Relaxed crystal structures

K5Na3Ta5Nb3O24 (P1), relaxed in r2SCAN:
{"group": "P1", "cell": {"a": 7.951, "b": 7.966, "c": 7.981, "alpha": 90.1, "beta": 89.93, "gamma": 90.06}, "sites": [["K", "1a", 0, 0, 0], ["K", "1a", -0.0003, 0.0001, 0.501], ["K", "1a", -0.0004, 0.4996, 0], ["K", "1a", -0.0005, 0.4999, 0.5012], ["K", "1a", 0.5008, 0.0002, 0.0002], ["Na", "1a", 0.4944, 0.5098, -0.0137], ["Na", "1a", 0.4941, 0.5106, 0.4864], ["Na", "1a", 0.4932, 1.0118, 0.4876], ["Ta", "1a", 0.2514, 0.2528, 0.246], ["Ta", "1a", 0.2509, 0.7513, 0.2488], ["Ta", "1a", 0.2488, 0.7536, 0.7474], ["Ta", "1a", 0.7478, 0.252, 0.2469], ["Ta", "1a", 0.7477, 0.7506, 0.2461], ["Nb", "1a", 0.2452, 0.2548, 0.7445], ["Nb", "1a", 0.7406, 0.258, 0.7451], ["Nb", "1a", 0.7444, 0.7567, 0.7441], ["O", "1a", 0.0037, 0.2472, 0.2569], ["O", "1a", 0.006, 0.2449, 0.7557], ["O", "1a", 0.0034, 0.745, 0.2567], ["O", "1a", 0.0052, 0.744, 0.7546], ["O", "1a", 0.2577, 0.2482, 0.007], ["O", "1a", 0.2571, 0.7428, 0.006], ["O", "1a", 0.2584, 0.9943, 0.7536], ["O", "1a", 0.2561, 0.9958, 0.2582], ["O", "1a", 0.2584, 0.2454, 0.506], ["O", "1a", 0.2587, 0.4962, 0.2584], ["O", "1a", 0.2593, 0.495, 0.7557], ["O", "1a", 0.2593, 0.7437, 0.5055], ["O", "1a", 0.5039, 0.7388, 0.7581], ["O", "1a", 0.5031, 0.2439, 0.2622], ["O", "1a", 0.5042, 0.2448, 0.7563], ["O", "1a", 0.5028, 0.7444, 0.2588], ["O", "1a", 0.7511, 0.2443, 0.5066], ["O", "1a", 0.7511, 0.2466, 0.0075], ["O", "1a", 0.7483, 0.4957, 0.2594], ["O", "1a", 0.752, 0.4941, 0.7568], ["O", "1a", 0.7503, 0.7427, 0.0071], ["O", "1a", 0.7489, 0.7435, 0.5061], ["O", "1a", 0.7502, 0.9953, 0.2583], ["O", "1a", 0.752, 0.9935, 0.7555]]}

KNaNb2O6 (Pm), relaxed in r2SCAN:
{"group": "Pm", "cell": {"a": 4.053, "b": 3.94, "c": 7.973, "beta": 90.42}, "sites": [["K", "1a", 0, 0, 0], ["Na", "1a", 0.0538, 0, 0.492], ["Nb", "1b", 0.5148, 0.5, 0.7421], ["Nb", "1b", 0.5183, 0.5, 0.248], ["O", "1a", 0.4718, 0, 0.2652], ["O", "1a", 0.4679, 0, 0.7565], ["O", "1b", 0.4635, 0.5, 0.5073], ["O", "1b", 0.481, 0.5, 0.0099], ["O", "1b", 0.9719, 0.5, 0.751], ["O", "1b", 0.9753, 0.5, 0.2636]]}

KNaNb2O6 (Pm), relaxed in HSEsol:
{"group": "Pm", "cell": {"a": 4.001, "b": 3.907, "c": 7.892, "beta": 90.36}, "sites": [["K", "1a", 0, 0, 0], ["Na", "1a", 0.0508, 0, 0.4925], ["Nb", "1b", 0.514, 0.5, 0.7426], ["Nb", "1b", 0.517, 0.5, 0.2479], ["O", "1a", 0.4727, 0, 0.2642], ["O", "1a", 0.4693, 0, 0.7558], ["O", "1b", 0.4658, 0.5, 0.5068], ["O", "1b", 0.4816, 0.5, 0.0091], ["O", "1b", 0.9741, 0.5, 0.7515], ["O", "1b", 0.9772, 0.5, 0.263]]}

K2TiSi3O9 (R3), relaxed in r2SCAN:
{"group": "R3", "cell": {"a": 10.049, "c": 14.774}, "sites": [["K", "3a", 0, 0, 0], ["K", "9b", 0.0054, 0.7733, 0.5002], ["Ti", "3a", 0, 0, 0.2759], ["Ti", "3a", 0, 0, 0.758], ["Si", "9b", 0.0696, 0.3445, 0.3305], ["Si", "9b", 0.1189, 0.35, 0.8298], ["O", "9b", 0.0325, 0.3564, 0.2235], ["O", "9b", 0.045, 0.1763, 0.3516], ["O", "9b", 0.0783, 0.8943, 0.8352], ["O", "9b", 0.0885, 0.3867, 0.7255], ["O", "9b", 0.179, 0.1272, 0.1967], ["O", "9b", 0.1848, 0.092, 0.6827]]}

KSrYWO6 (F-43m), relaxed in r2SCAN:
{"group": "F-43m", "cell": {"a": 8.275}, "sites": [["K", "4a", 0, 0, 0], ["Sr", "4b", 0.5, 0.5, 0.5], ["Y", "4c", 0.25, 0.25, 0.25], ["W", "4d", 0.75, 0.75, 0.75], ["O", "24g", 0.5182, 0.25, 0.25]]}
